Crystal record: Ca4TaNbAs6 (C2)

This crystal was modelled from Mg2TaN3 (C2/c; itself a constructed crystal) by replacing 50% of the Ta by Nb in an ordered pattern, then replacing Mg by Ca, then replacing N by As.

Method
We optimised the atoms and lattice with plane-wave r2SCAN in our DFT code, keeping the symmetry. We then ran the hybrid HSE06 (our DFT code) on the result. For comparison we relaxed it with PBEsol (our DFT code) and the machine-learned potential PET-OMat-S.

Computing times, on virtual CPUs of a shared AMD EPYC server
Method | k-points | One run
r2SCAN (our DFT code) | 5×5×5 | 4.3 min on 1 CPU
r2SCAN (VASP) | 5×5×5 | not given
PBEsol (our DFT code) | 5×5×5 | 2.7 min on 1 CPU
revTPSS (VASP) | 5×5×5 | not given
MGGAC (VASP) | 5×5×5 | not given
HSE06 (our DFT code) | 5×5×5 | 3.6 min on 8 CPUs
PET-OMat-S | n/a | under 1 s on 1 CPU
One run is the wall time to compute the 12-atom cell from scratch, at fixed geometry with those k-points, plus any analysis of its bands, orbitals and charges, which differs between methods.

HSE06 tends to make a metal's bands too wide and its moments too large, so a GGA is often nearer to measurement. The density of states is a broadened average over interpolated bands, and can be 20% or more from the value at the Fermi level itself.

Structure
{"space_group": "C2 (No. 5)", "abc_angstrom": [12.491, 8.306, 7.212], "angles": [90, 115.47, 90], "sites": [["As", "2b", 0, 0.1226, 0.5], ["As", "2a", 0, 0.8768, 0], ["As", "4c", 0.1475, 0.4384, 0.3175], ["As", "4c", 0.3531, 0.0622, 0.1809], ["Ca", "4c", 0.1673, 0.0863, 0.3244], ["Ca", "4c", 0.3332, 0.4137, 0.1752], ["Nb", "2b", 0, 0.4186, 0.5], ["Ta", "2a", 0, 0.5805, 0]]}

Properties
Method | Formation energy (eV/atom) | Volume per atom (Å³) | Bulk modulus (GPa) | Density of states within 0.4 eV of E_F (states/eV per atom)
r2SCAN | −0.930 | 28.14 | n/a | 0.16
HSE06 | n/a | n/a | n/a | 0.11
PBEsol | −0.706 | 27.32 | n/a | 0.21
PET-OMat-S | −0.718 | 28.57 | 49 | n/a

It has no band gap in r2SCAN, and the states at the Fermi level are mainly Nb d and As p. It has none in HSE06 either.

Stability
At 0 K, PET-OMat-S finds no imaginary vibration at the zone centre.